Relaxed crystal structures

Y6Ni16SnGe6 (Fm-3m), relaxed in r2SCAN:
{"group": "Fm-3m", "cell": {"a": 11.96}, "sites": [["Y", "24e", 0.2137, 0, 0], ["Ni", "32f", 0.1725, 0.1725, 0.1725], ["Ni", "32f", 0.3732, 0.3732, 0.3732], ["Sn", "4b", 0.5, 0.5, 0.5], ["Ge", "24d", 0, 0.25, 0.25]]}

Lu6Ni16Ge7 (Fm-3m), relaxed in r2SCAN:
{"group": "Fm-3m", "cell": {"a": 11.731}, "sites": [["Lu", "24e", 0.2105, 0, 0], ["Ni", "32f", 0.1715, 0.1715, 0.1715], ["Ni", "32f", 0.3791, 0.3791, 0.3791], ["Ge", "4b", 0.5, 0.5, 0.5], ["Ge", "24d", 0, 0.25, 0.25]]}

Ca6Ni16Ge7 (Fm-3m), relaxed in r2SCAN:
{"group": "Fm-3m", "cell": {"a": 11.886}, "sites": [["Ca", "24e", 0.212, 0, 0], ["Ni", "32f", 0.1747, 0.1747, 0.1747], ["Ni", "32f", 0.3773, 0.3773, 0.3773], ["Ge", "4b", 0.5, 0.5, 0.5], ["Ge", "24d", 0, 0.25, 0.25]]}

Ca3Lu3Ni16Ge7 (R3m), relaxed in r2SCAN:
{"group": "R3m", "cell": {"a": 8.349, "c": 20.487}, "sites": [["Lu", "9b", 0.1446, 0.8554, 0.07], ["Ca", "9b", 0.8597, 0.1403, 0.927], ["Ni", "3a", 0, 0, 0.1671], ["Ni", "3a", 0, 0, 0.8214], ["Ni", "9b", 0.7716, 0.2284, 0.0548], ["Ni", "9b", 0.2315, 0.7685, 0.9398], ["Ni", "3a", 0, 0, 0.3764], ["Ni", "3a", 0, 0, 0.6209], ["Ni", "9b", 0.4948, 0.5052, 0.1217], ["Ni", "9b", 0.5023, 0.4977, 0.8697], ["Ge", "3a", 0, 0, 0.4988], ["Ge", "9b", 0.8332, 0.1668, 0.1641], ["Ge", "9b", 0.5003, 0.4997, -0.0029]]}
